Relaxed structures: Fd-3m Co3O4(100) on P4mm BaTiO3(100)

1 cell of Co3O4(100) on 2 of BaTiO3(100), with [011] along [011]; the film is strained by +0.7% and −0.9% in the plane and +0.1% along its normal. The learned potential PET-MAD placed the film on the substrate, for up to three pairs of terminations. DFT then relaxed up to 6 Å on each side of the interface, with the rest of the substrate held and the rest of the film rigid, and the same atoms of each slab alone.

The strained slab of Fd-3m Co3O4(100) alone (33 Co and 44 O atoms), relaxed in r2SCAN+rVV10:
77
Lattice="3.9762 4.0379 0 -3.9762 4.0379 0 0 0 35.84" pbc="T T F"
O 1.696 5.682 6.734
Co -0.003 5.834 6.975
O -1.685 6.086 7.037
Co 2.829 5.036 7.903
O -1.833 4.065 8.833
O -0.053 5.8 8.827
Co -1.959 5.935 8.845
O 0.097 2.001 8.944
Co -0.013 3.938 8.937
O 1.928 3.804 9.018
Co 1.059 6.995 9.863
O 1.899 1.994 10.786
O 0.115 3.771 10.822
Co 0.011 1.875 10.889
Co 2.002 3.898 10.902
O 3.893 4.012 11.001
O 2.091 5.804 11.001
Co -0.996 4.913 11.895
O -0.089 1.772 12.795
O 2.104 3.999 12.795
Co 2.002 5.914 12.898
Co 0.014 7.933 12.898
O -2.077 3.791 13.002
O 0.116 6.018 13.002
Co 1.008 2.886 13.903
O 1.9 6.018 14.804
O 0.116 7.829 14.804
Co -1.974 3.895 14.907
Co 0.014 5.914 14.907
O -0.089 3.999 15.011
O -1.872 5.81 15.011
Co 2.996 4.905 15.911
O -1.872 3.999 16.812
O -0.089 5.81 16.812
Co 0.014 3.895 16.916
Co -1.974 5.914 16.916
O 0.116 1.98 17.019
O 1.9 3.791 17.019
Co 1.008 6.924 17.92
O 1.899 1.98 18.821
O 0.116 3.791 18.821
Co 0.014 1.876 18.924
Co 2.002 3.895 18.924
O 3.888 3.999 19.028
O 2.104 5.81 19.028
Co -0.98 4.905 19.929
O -0.089 1.772 20.829
O 2.104 3.999 20.829
Co 2.002 5.914 20.933
Co 0.014 7.933 20.933
O -2.077 3.791 21.036
O 0.116 6.018 21.036
Co 1.008 2.886 21.937
O 1.9 6.018 22.838
O 0.116 7.829 22.838
Co -1.974 3.895 22.942
Co 0.014 5.914 22.942
O -0.089 3.999 23.045
O -1.872 5.81 23.045
Co 2.996 4.905 23.946
O -1.872 3.999 24.847
O -0.089 5.81 24.847
Co 0.014 3.895 24.95
Co -1.974 5.914 24.95
O 0.116 1.98 25.054
O 1.9 3.791 25.054
Co 1.008 6.924 25.955
O 1.899 1.98 26.855
O 0.116 3.791 26.855
Co 0.014 1.876 26.959
Co 2.002 3.895 26.959
O 3.888 3.999 27.062
O 2.104 5.81 27.062
Co -0.98 4.905 27.963
O 2.104 3.999 28.864
Co 2.002 5.914 28.968
O -2.077 3.791 29.071

The interface (10 Ba, 33 Co, 74 O and 10 Ti atoms), relaxed in r2SCAN+rVV10:
127
Lattice="3.9762 4.0379 0 -3.9762 4.0379 0 0 0 56" pbc="T T F"
O 0.096 1.929 6.989
O -1.941 3.887 7.011
O 2.035 3.887 7.011
O 0.096 5.967 6.989
Ti -2.064 2.096 7.121
Ti 1.912 2.096 7.121
Ba -0.019 4.047 8.922
Ba 3.957 4.047 8.922
O -1.966 6.004 9.002
O 2.011 6.004 9.002
O 0.048 1.962 10.989
Ti -2.057 2.101 11.007
Ti 1.919 2.101 11.007
O -1.969 3.935 10.992
O 2.007 3.935 10.992
O 0.048 6 10.989
Ba 0 0.013 12.975
Ba 0 4.051 12.975
O -1.988 6.012 12.975
O 1.988 6.012 12.975
O 0 1.974 14.963
Ti -1.988 2.087 14.963
Ti 1.988 2.087 14.963
O -1.988 3.953 14.963
O 1.988 3.953 14.963
O 0 6.012 14.963
Ba 0 0.013 16.951
Ba 0 4.051 16.951
O -1.988 6.012 16.951
O 1.988 6.012 16.951
O 0 1.974 18.939
Ti -1.988 2.087 18.939
Ti 1.988 2.087 18.939
O -1.988 3.953 18.939
O 1.988 3.953 18.939
O 0 6.012 18.939
Ba -0.009 4.042 20.931
Ba 3.964 4.041 20.924
O -1.99 6.002 20.881
O 1.994 6.013 20.95
O -0.014 1.962 22.946
O -1.986 3.923 22.949
O 0.042 6 22.912
Ti 1.949 6.093 22.856
Ti 1.934 2.063 23
O 1.982 3.985 22.969
O -1.949 5.971 24.786
Ba -0.028 8.024 24.888
Ba -0.019 4.056 24.975
O 1.935 6.039 25.034
O -0.168 1.902 26.758
Co -1.94 2.011 26.833
O 0.291 6.177 27.025
Co 0.904 1.43 28.086
O -1.894 1.989 28.75
O 0.338 4.271 28.858
Co 0.19 6.135 28.866
O -3.864 4.02 29.016
Co 2.155 4.153 28.964
O -1.696 6.282 29.026
Co -0.785 3.143 29.848
O 0.107 6.261 30.809
O 2.295 4.005 30.852
Co -3.773 4.122 30.919
Co -1.785 6.144 30.928
O 0.286 1.993 31.015
O -1.882 4.235 31.016
Co 1.177 5.136 31.921
O -3.674 4.219 32.818
O -1.891 6.03 32.818
Co 0.2 2.096 32.922
Co -1.788 4.115 32.922
O -1.686 2.2 33.025
O 0.097 4.011 33.025
Co -0.794 7.144 33.926
O 0.097 2.2 34.827
O -1.686 4.011 34.827
Co -1.788 2.096 34.93
Co 0.2 4.115 34.93
O 2.086 4.219 35.034
O 0.302 6.03 35.034
Co -2.782 5.125 35.935
O -1.891 1.992 36.836
O 0.302 4.219 36.836
Co 2.188 4.115 36.939
Co 0.2 6.134 36.939
O -3.879 4.011 37.042
O -1.686 6.238 37.042
Co -0.794 3.106 37.943
O 2.29 4.011 38.844
O 0.097 6.238 38.844
Co -3.776 4.115 38.948
Co -1.788 6.134 38.948
O 0.302 1.992 39.051
O -1.891 4.219 39.051
Co 1.194 5.125 39.952
O -3.674 4.219 40.853
O -1.891 6.03 40.853
Co 0.2 2.096 40.956
Co -1.788 4.115 40.956
O -1.686 2.2 41.06
O 0.097 4.011 41.06
Co -0.794 7.144 41.961
O 0.097 2.2 42.861
O -1.686 4.011 42.861
Co -1.788 2.096 42.965
Co 0.2 4.115 42.965
O 2.086 4.219 43.068
O 0.302 6.03 43.068
Co -2.782 5.125 43.969
O -1.891 1.992 44.87
O 0.302 4.219 44.87
Co 2.188 4.115 44.974
Co 0.2 6.134 44.974
O -3.879 4.011 45.077
O -1.686 6.238 45.077
Co -0.794 3.106 45.978
O 2.29 4.011 46.879
O 0.097 6.238 46.879
Co -3.776 4.115 46.982
Co -1.788 6.134 46.982
O 0.302 1.992 47.086
O -1.891 4.219 47.086
Co 1.194 5.125 47.987
O -3.674 4.219 48.887
Co 0.2 2.096 48.991
O 0.097 4.011 49.094
